Relaxed structures: I41/amd TbPO4(100) on R3m InSe(0001)

2 cells of TbPO4(100) on 6 of InSe(0001), with [010] along [10-10]; the film is strained by +1.2% and −0.1% in the plane and +0.2% along its normal. The learned potential PET-MAD placed the film on the substrate, for up to three pairs of terminations. DFT then relaxed up to 6 Å on each side of the interface, with the rest of the substrate held and the rest of the film rigid, and the same atoms of each slab alone.

The interface (36 In, 96 O, 24 P, 36 Se and 24 Tb atoms), relaxed in r2SCAN+rVV10:
216
Lattice="0 6.9663 0 -12.066 0 0 0 0 57.6" pbc="T T F"
Se -12.061 0.006 6.717
Se -8.039 0.006 6.717
Se -4.017 0.006 6.717
Se -10.05 3.489 6.717
Se -6.028 3.489 6.717
Se -2.006 3.489 6.717
In -12.061 2.328 7.99
In -8.039 2.328 7.99
In -4.017 2.328 7.99
In -10.05 5.812 7.99
In -6.028 5.812 7.99
In -2.006 5.812 7.99
In -8.044 2.322 10.785
In -4.022 2.322 10.785
In 0 2.322 10.785
In -10.055 5.805 10.785
In -6.033 5.805 10.785
In -2.011 5.805 10.785
Se -8.044 0 12.056
Se -4.022 0 12.056
Se 0 0 12.056
Se -10.055 3.483 12.056
Se -6.033 3.483 12.056
Se -2.011 3.483 12.056
Se -8.044 2.322 15.16
Se -4.022 2.322 15.16
Se 0 2.322 15.16
Se -10.055 5.805 15.16
Se -6.033 5.805 15.16
Se -2.011 5.805 15.16
In -10.055 1.161 16.43
In -6.033 1.161 16.43
In -2.011 1.161 16.43
In -8.044 4.644 16.43
In -4.022 4.644 16.43
In 0 4.644 16.43
In -10.055 1.161 19.218
In -6.033 1.161 19.218
In -2.011 1.161 19.218
In -8.044 4.644 19.218
In -4.022 4.644 19.218
In 0 4.644 19.218
Se -8.044 2.322 20.488
Se -4.022 2.322 20.488
Se 0 2.322 20.488
Se -10.055 5.805 20.488
Se -6.033 5.805 20.488
Se -2.011 5.805 20.488
Se -10.055 1.161 23.592
Se -6.033 1.161 23.592
Se -2.011 1.161 23.592
Se -8.044 4.644 23.592
Se -4.022 4.644 23.592
Se 0 4.644 23.592
In -10.05 3.479 24.846
In -2.015 3.478 24.848
In -8.049 6.962 24.845
In -4.018 6.961 24.848
In 0.001 0.012 24.887
In -6.034 3.495 24.887
In -10.055 3.479 27.62
In -2.011 3.475 27.625
In -8.045 6.962 27.619
In -4.023 6.958 27.626
In 0 0.006 27.701
In -6.034 3.49 27.701
Se -6.036 1.143 28.859
Se -10.018 1.171 28.937
Se -2.047 1.16 28.94
Se -3.986 4.643 28.939
Se 0.001 4.626 28.859
Se -8.082 4.655 28.938
O -11.841 2.807 31.308
O -5.809 2.971 31.308
O -6.246 6.29 31.308
O -0.212 6.455 31.308
O -4.263 0.602 32.368
O -7.791 1.692 32.37
P -6.809 2.899 32.442
P -0.776 2.879 32.441
O -1.758 4.085 32.367
O -10.297 5.176 32.369
P -11.278 6.383 32.442
P -5.246 6.362 32.442
O -10.273 0.6 32.49
O -1.781 1.694 32.49
Tb -9.883 2.879 32.522
Tb -3.85 2.898 32.522
O -7.814 4.083 32.489
O -4.24 5.177 32.49
Tb -8.204 6.362 32.522
Tb -2.171 6.382 32.522
O -11.931 2.928 33.712
O -5.898 2.852 33.712
O -0.123 6.334 33.712
O -6.156 6.41 33.712
O -9.268 2.878 34.721
O -3.235 2.905 34.721
O -8.819 6.36 34.72
O -2.786 6.387 34.72
O -10.743 0.617 35.923
O -4.71 0.625 35.934
O -7.344 1.674 35.934
O -1.311 1.682 35.923
Tb -11.321 2.892 35.934
P -8.297 2.886 35.926
Tb -5.288 2.891 35.934
P -2.264 2.895 35.926
O -7.345 4.1 35.926
O -1.313 4.108 35.937
O -10.742 5.158 35.937
O -4.709 5.165 35.926
P -9.79 6.37 35.926
Tb -6.766 6.375 35.934
P -3.757 6.379 35.926
Tb -0.733 6.374 35.934
O -9.257 2.888 37.13
O -3.224 2.888 37.13
O -8.83 6.378 37.13
O -2.797 6.378 37.13
O -11.846 2.891 38.179
O -5.813 2.891 38.179
O -6.241 6.375 38.18
O -0.208 6.375 38.18
O -10.339 0.614 39.38
O -4.306 0.614 39.38
O -7.749 1.687 39.38
O -1.716 1.687 39.38
Tb -9.799 2.891 39.378
P -6.786 2.892 39.377
Tb -3.766 2.891 39.378
P -0.753 2.892 39.377
O -7.75 4.096 39.375
O -1.717 4.096 39.375
O -10.337 5.169 39.375
O -4.304 5.169 39.375
P -11.301 6.374 39.379
Tb -8.288 6.375 39.378
P -5.268 6.374 39.379
Tb -2.255 6.375 39.378
O -11.846 2.895 40.576
O -5.813 2.895 40.576
O -6.241 6.371 40.577
O -0.208 6.371 40.577
O -9.257 2.892 41.627
O -3.224 2.892 41.627
O -8.829 6.374 41.626
O -2.796 6.374 41.626
O -10.766 0.612 42.822
O -4.733 0.612 42.822
O -7.321 1.686 42.822
O -1.288 1.686 42.822
Tb -11.305 2.891 42.824
P -8.284 2.891 42.825
Tb -5.272 2.891 42.824
P -2.251 2.891 42.825
O -7.322 4.097 42.827
O -1.289 4.097 42.827
O -10.765 5.17 42.827
O -4.732 5.17 42.827
P -9.802 6.375 42.824
Tb -6.782 6.374 42.825
P -3.769 6.375 42.824
Tb -0.749 6.374 42.825
O -9.257 2.888 44.024
O -3.224 2.888 44.024
O -8.83 6.378 44.023
O -2.797 6.378 44.023
O -11.846 2.891 45.072
O -5.813 2.891 45.072
O -6.241 6.375 45.074
O -0.208 6.375 45.074
O -10.358 0.62 46.268
O -4.325 0.62 46.268
O -7.729 1.679 46.267
O -1.696 1.679 46.267
Tb -9.781 2.892 46.272
P -6.777 2.891 46.273
Tb -3.748 2.892 46.272
P -0.744 2.891 46.273
O -7.73 4.103 46.263
O -1.697 4.103 46.263
O -10.357 5.163 46.265
O -4.324 5.163 46.265
P -11.31 6.374 46.274
Tb -8.306 6.375 46.271
P -5.277 6.374 46.274
Tb -2.273 6.375 46.271
O -11.836 2.895 47.473
O -5.803 2.895 47.473
O -6.253 6.372 47.473
O -0.219 6.372 47.473
O -9.162 2.892 48.481
O -3.129 2.892 48.481
O -8.925 6.373 48.482
O -2.892 6.373 48.482
Tb -11.205 2.892 49.65
Tb -5.172 2.892 49.65
Tb -6.884 6.375 49.652
Tb -0.851 6.375 49.652
O -10.827 0.602 49.779
O -4.794 0.602 49.779
O -7.26 1.698 49.779
O -1.227 1.698 49.779
P -8.261 2.892 49.768
P -2.228 2.892 49.768
O -7.261 4.086 49.782
O -1.228 4.086 49.782
O -10.827 5.18 49.781
O -4.794 5.18 49.781
P -9.828 6.374 49.767
P -3.795 6.374 49.767
O -9.277 2.89 50.886
O -3.244 2.89 50.886
O -8.813 6.375 50.886
O -2.78 6.375 50.886

The strained slab of I41/amd TbPO4(100) alone (96 O, 24 P and 24 Tb atoms), relaxed in r2SCAN+rVV10:
144
Lattice="0 6.9663 0 -12.066 0 0 0 0 33.6" pbc="T T F"
O -11.83 2.893 6.996
O -5.797 2.893 6.996
O -6.257 6.376 6.996
O -0.224 6.376 6.996
O -10.28 0.605 8.106
O -4.247 0.605 8.106
O -7.807 1.698 8.106
O -1.774 1.698 8.106
P -6.808 2.893 8.119
P -0.775 2.893 8.119
O -7.807 4.088 8.105
O -1.774 4.088 8.105
O -10.28 5.181 8.105
O -4.247 5.181 8.105
P -11.28 6.376 8.119
P -5.247 6.376 8.119
Tb -9.891 2.893 8.229
Tb -3.858 2.893 8.229
Tb -8.196 6.376 8.229
Tb -2.163 6.376 8.229
O -11.946 2.894 9.407
O -5.913 2.894 9.407
O -6.142 6.375 9.407
O -0.108 6.375 9.407
O -9.267 2.893 10.421
O -3.234 2.893 10.421
O -8.82 6.376 10.421
O -2.787 6.376 10.421
O -10.743 0.623 11.629
O -4.71 0.623 11.629
O -7.344 1.679 11.629
O -1.311 1.679 11.629
Tb -11.322 2.893 11.628
P -8.296 2.892 11.626
Tb -5.29 2.893 11.628
P -2.263 2.892 11.626
O -7.345 4.106 11.632
O -1.312 4.106 11.632
O -10.741 5.163 11.632
O -4.708 5.163 11.632
P -9.79 6.377 11.626
Tb -6.764 6.376 11.628
P -3.757 6.377 11.626
Tb -0.731 6.376 11.628
O -9.257 2.889 12.829
O -3.224 2.889 12.829
O -8.829 6.38 12.828
O -2.796 6.38 12.828
O -11.845 2.892 13.877
O -5.812 2.892 13.877
O -6.24 6.377 13.879
O -0.207 6.377 13.879
O -10.338 0.615 15.079
O -4.305 0.615 15.079
O -7.748 1.688 15.079
O -1.715 1.688 15.079
Tb -9.798 2.893 15.077
P -6.785 2.893 15.076
Tb -3.765 2.893 15.077
P -0.752 2.893 15.076
O -7.749 4.097 15.074
O -1.716 4.097 15.074
O -10.337 5.171 15.074
O -4.304 5.171 15.074
P -11.3 6.376 15.077
Tb -8.288 6.376 15.076
P -5.267 6.376 15.077
Tb -2.255 6.376 15.076
O -11.846 2.896 16.275
O -5.813 2.896 16.275
O -6.24 6.372 16.276
O -0.207 6.372 16.276
O -9.257 2.893 17.326
O -3.224 2.893 17.326
O -8.829 6.375 17.324
O -2.796 6.375 17.324
O -10.766 0.614 18.521
O -4.733 0.614 18.521
O -7.32 1.688 18.521
O -1.287 1.688 18.521
Tb -11.304 2.893 18.523
P -8.284 2.893 18.524
Tb -5.271 2.893 18.523
P -2.251 2.893 18.524
O -7.322 4.098 18.526
O -1.289 4.098 18.526
O -10.765 5.172 18.526
O -4.732 5.172 18.526
P -9.802 6.376 18.523
Tb -6.782 6.376 18.524
P -3.769 6.376 18.523
Tb -0.749 6.376 18.524
O -9.257 2.889 19.722
O -3.224 2.889 19.722
O -8.829 6.38 19.722
O -2.796 6.38 19.722
O -11.845 2.892 20.771
O -5.812 2.892 20.771
O -6.24 6.377 20.772
O -0.207 6.377 20.772
O -10.358 0.622 21.967
O -4.325 0.622 21.967
O -7.729 1.681 21.965
O -1.696 1.681 21.965
Tb -9.78 2.893 21.97
P -6.776 2.893 21.971
Tb -3.747 2.893 21.97
P -0.743 2.893 21.971
O -7.73 4.104 21.962
O -1.697 4.104 21.962
O -10.356 5.164 21.964
O -4.323 5.164 21.964
P -11.31 6.375 21.973
Tb -8.306 6.377 21.97
P -5.277 6.375 21.973
Tb -2.273 6.377 21.97
O -11.835 2.896 23.172
O -5.802 2.896 23.172
O -6.252 6.374 23.172
O -0.219 6.374 23.172
O -9.161 2.893 24.18
O -3.128 2.893 24.18
O -8.925 6.375 24.181
O -2.892 6.375 24.181
Tb -11.205 2.893 25.348
Tb -5.172 2.893 25.348
Tb -6.884 6.376 25.351
Tb -0.851 6.376 25.351
O -10.827 0.603 25.478
O -4.794 0.603 25.478
O -7.26 1.699 25.478
O -1.226 1.699 25.478
P -8.26 2.893 25.467
P -2.227 2.893 25.467
O -7.261 4.088 25.481
O -1.228 4.088 25.481
O -10.827 5.181 25.479
O -4.794 5.181 25.479
P -9.827 6.375 25.466
P -3.794 6.375 25.466
O -9.277 2.891 26.585
O -3.244 2.891 26.585
O -8.812 6.377 26.585
O -2.779 6.377 26.585
